Relaxed crystal structures

Zn2Au2O3 (R-3m), relaxed in r2SCAN:
{"group": "R-3m", "cell": {"a": 3.049, "c": 30.754}, "sites": [["Zn", "6c", 0, 0, 0.293], ["Au", "6c", 0, 0, 0.2006], ["O", "3a", 0, 0, 0], ["O", "6c", 0, 0, 0.41]]}

Zn2Au2O3 (C2/c), relaxed in r2SCAN:
{"group": "C2/c", "cell": {"a": 12.313, "b": 3.316, "c": 10.335, "beta": 111.28}, "sites": [["Zn", "8f", 0.8535, 0.9608, 0.2682], ["Au", "8f", 0.9059, 0.6079, 0.5562], ["O", "8f", 0.8183, 0.4692, 0.3538], ["O", "4e", 0, 0.1532, 0.25]]}

Zn2Au2O3 (C2/m), relaxed in r2SCAN:
{"group": "C2/m", "cell": {"a": 5.648, "b": 3.122, "c": 21.368, "beta": 95.93}, "sites": [["Au", "2a", 0, 0, 0], ["O", "4i", 0.0094, 0.5, 0.0606], ["Zn", "4i", 0.1861, 0.5, 0.1449], ["O", "4i", 0.5198, 0.5, 0.1769], ["Zn", "4i", 0.5574, 0.5, 0.2696], ["O", "4i", 0.243, 0.5, 0.2995], ["Au", "4i", 0.2891, 0.5, 0.4023], ["Au", "2d", 0, 0.5, 0.5]]}

Zn2Au2O3 (C2/m), relaxed in r2SCAN:
{"group": "C2/m", "cell": {"a": 5.702, "b": 3.132, "c": 105.156, "beta": 90.24}, "sites": [["Au", "2a", 0, 0, 0], ["O", "4i", 0.9853, 0.5, 0.0122], ["Zn", "4i", 0.1203, 0.5, 0.0294], ["O", "4i", 0.441, 0.5, 0.0357], ["Zn", "4i", 0.444, 0.5, 0.0545], ["O", "4i", 0.1195, 0.5, 0.0602], ["Au", "4i", 0.1238, 0.5, 0.08], ["O", "4i", 0.128, 0.5, 0.0997], ["Zn", "4i", 0.8034, 0.5, 0.1055], ["O", "4i", 0.8065, 0.5, 0.1243], ["Zn", "4i", 0.1271, 0.5, 0.1306], ["O", "4i", 0.2634, 0.5, 0.1478], ["Au", "4i", 0.2487, 0, 0.16], ["O", "4i", 0.2341, 0.5, 0.1722], ["Zn", "4i", 0.3677, 0.5, 0.1894], ["O", "4i", 0.6885, 0.5, 0.1957], ["Zn", "4i", 0.6915, 0.5, 0.2144], ["O", "4i", 0.367, 0.5, 0.2202], ["Au", "4i", 0.3711, 0.5, 0.24], ["O", "4i", 0.3752, 0.5, 0.2597], ["Zn", "4i", 0.0506, 0.5, 0.2656], ["O", "4i", 0.0536, 0.5, 0.2843], ["Zn", "4i", 0.3739, 0.5, 0.2907], ["O", "4i", 0.5199, 0.5, 0.3076], ["Au", "4i", 0.5054, 0, 0.3199], ["O", "4i", 0.4907, 0.5, 0.332], ["Zn", "4i", 0.6122, 0.5, 0.3495], ["O", "4i", 0.9336, 0.5, 0.3557], ["Zn", "4i", 0.9368, 0.5, 0.3745], ["O", "4i", 0.6121, 0.5, 0.3803], ["Au", "4i", 0.6204, 0.5, 0.4012], ["Au", "4i", 0.2956, 0.5, 0.4209], ["Au", "4i", 0.9719, 0.5, 0.4406], ["Au", "4i", 0.6479, 0.5, 0.4604], ["Au", "4i", 0.3239, 0.5, 0.4802], ["Au", "2d", 0, 0.5, 0.5]]}

Zn2Au2O3 (P2/c), relaxed in r2SCAN:
{"group": "P2/c", "cell": {"a": 41.691, "b": 3.13, "c": 5.736, "beta": 94.34}, "sites": [["Au", "2e", 0, 0.2496, 0.25], ["O", "4g", 0.0498, 0.2496, 0.2807], ["Zn", "4g", 0.0647, 0.2504, 0.9648], ["O", "4g", 0.1118, 0.251, 0.9929], ["Zn", "4g", 0.1281, 0.2489, 0.3206], ["O", "4g", 0.171, 0.2468, 0.4835], ["Au", "4g", 0.2019, 0.7466, 0.4841], ["O", "4g", 0.2326, 0.2462, 0.4845], ["Zn", "4g", 0.2772, 0.2432, 0.6208], ["O", "4g", 0.2926, 0.2569, 0.9494], ["Zn", "4g", 0.3402, 0.2725, 0.977], ["O", "4g", 0.3548, 0.229, 0.6627], ["Au", "4g", 0.4064, 0.0056, 0.7017], ["Au", "4g", 0.4529, 0.5014, 0.9744], ["Au", "2f", 0.5, 0.0038, 0.25]]}

Zn2Au2O3 (P21/c), relaxed in r2SCAN:
{"group": "P2_1/c", "cell": {"a": 41.5, "b": 3.231, "c": 5.606, "beta": 94.94}, "sites": [["Au", "2a", 0, 0, 0], ["O", "4e", 0.0501, 0.0078, 0.0322], ["Zn", "4e", 0.0646, -0.0082, 0.7086], ["O", "4e", 0.1122, -0.0233, 0.7397], ["Zn", "4e", 0.1281, 0.0148, 0.0849], ["O", "4e", 0.1704, 0.2612, 0.0271], ["Au", "4e", 0.1989, 0.5001, 0.2991], ["O", "4e", 0.2273, 0.7394, 0.5709], ["Zn", "4e", 0.2701, -0.0164, 0.5151], ["O", "4e", 0.2855, 0.0239, 0.8596], ["Zn", "4e", 0.3333, 0.0085, 0.8907], ["O", "4e", 0.3477, -0.0079, 0.5669], ["Au", "4e", 0.4007, -0.0029, 0.6015], ["Au", "4e", 0.4504, 0.0018, 0.3009], ["Au", "2b", 0.5, 0, 0]]}

Zn2Au2O3 (I41/amd), relaxed in r2SCAN:
{"group": "I4_1/amd", "origin": 2, "cell": {"a": 6.066, "c": 10.682}, "sites": [["Au", "8c", 0, 0, 0], ["Zn", "8d", 0, 0, 0.5], ["O", "8e", 0, 0.25, 0.1246], ["O", "4b", 0, 0.25, 0.375]]}

Zn2Au2O3 (P-1), relaxed in r2SCAN:
{"group": "P-1", "cell": {"a": 3.333, "b": 6.369, "c": 10.841, "alpha": 88.11, "beta": 85.83, "gamma": 122.29}, "sites": [["Au", "1a", 0, 0, 0], ["Au", "1c", 0, 0.5, 0], ["Au", "2i", 0.4636, 0.2419, 0.5238], ["Zn", "2i", 0.2276, 0.4269, 0.2679], ["Zn", "2i", 0.3146, -0.0264, 0.2381], ["O", "2i", 0.9227, 0.2218, 0.1206], ["O", "2i", 0.553, 0.2753, 0.3333], ["O", "2i", 0.6154, 0.7848, 0.2819]]}

Zn2Au2O3 (P-1), relaxed in r2SCAN:
{"group": "P-1", "cell": {"a": 40.642, "b": 3.243, "c": 5.663, "alpha": 90.01, "beta": 91.18, "gamma": 90.03}, "sites": [["Au", "1a", 0, 0, 0], ["Au", "1g", 0, 0.5, 0.5], ["O", "2i", 0.0509, 0.0009, 0.0081], ["O", "2i", 0.0509, 0.4997, 0.5081], ["Zn", "2i", 0.0652, -0.0002, 0.6782], ["Zn", "2i", 0.0652, 0.5011, 0.1782], ["O", "2i", 0.1137, -0.0012, 0.6859], ["O", "2i", 0.1137, 0.5026, 0.1859], ["Zn", "2i", 0.1294, 0.0028, 0.0202], ["Zn", "2i", 0.1294, 0.4986, 0.5202], ["O", "2i", 0.1777, 0.008, 0.0269], ["O", "2i", 0.1777, 0.4944, 0.527], ["Zn", "2i", 0.1934, 0.9941, 0.6973], ["Zn", "2i", 0.1933, 0.5087, 0.1973], ["O", "2i", 0.2417, 0.9784, 0.7054], ["O", "2i", 0.2416, 0.5253, 0.2055], ["Zn", "2i", 0.2573, 0.0166, 0.0418], ["Zn", "2i", 0.2574, 0.4871, 0.5414], ["O", "2i", 0.3006, 0.26, 0.9675], ["O", "2i", 0.3006, 0.2419, 0.4666], ["Au", "2i", 0.3296, 0.5007, 0.2247], ["Au", "2i", 0.3291, -0.0017, 0.7246], ["O", "2i", 0.3579, 0.7345, 0.485], ["O", "2i", 0.3579, 0.7368, 0.9732], ["Au", "2i", 0.4064, 0.0271, 0.484], ["Au", "2i", 0.4064, 0.0275, 0.9883], ["Au", "2i", 0.4532, 0.5011, 0.2431], ["Au", "2i", 0.4526, 0.5003, 0.743], ["Au", "1d", 0.5, 0, 0], ["Au", "1f", 0.5, 0, 0.5]]}

Zn2AuO3 (C2/m), relaxed in r2SCAN:
{"group": "C2/m", "cell": {"a": 5.737, "b": 3.15, "c": 16.815, "beta": 94.33}, "sites": [["Au", "2a", 0, 0, 0], ["O", "4i", 0.0331, 0.5, 0.0759], ["Zn", "4i", 0.9301, 0.5, 0.1844], ["O", "4i", 0.6184, 0.5, 0.2233], ["Zn", "4i", 0.6427, 0.5, 0.3408], ["O", "4i", 0.9756, 0.5, 0.3763], ["Au", "2d", 0, 0.5, 0.5]]}

Zn2Au2O3 (P2/c), relaxed in r2SCAN:
{"group": "P2/c", "cell": {"a": 41.039, "b": 3.233, "c": 5.663, "beta": 91.16}, "sites": [["Zn", "4g", 0.0648, 0.2493, 0.4288], ["Zn", "4g", 0.1284, 0.252, 0.7702], ["Zn", "4g", 0.1919, 0.2429, 0.4473], ["Zn", "4g", 0.2554, 0.2639, 0.7914], ["Au", "2e", 0, 0.7493, 0.25], ["Au", "2f", 0.5, 0.0001, 0.25], ["Au", "4g", 0.3266, 0.2527, 0.4749], ["Au", "4g", 0.4069, 0.0018, 0.2357], ["Au", "4g", 0.4532, 0.4971, 0.993], ["O", "4g", 0.0504, 0.2506, 0.7581], ["O", "4g", 0.1127, 0.2481, 0.4363], ["O", "4g", 0.1762, 0.2566, 0.7764], ["O", "4g", 0.2396, 0.2271, 0.4556], ["O", "4g", 0.2981, 0.4885, 0.2166], ["O", "4g", 0.3546, 0.0043, 0.7302]]}
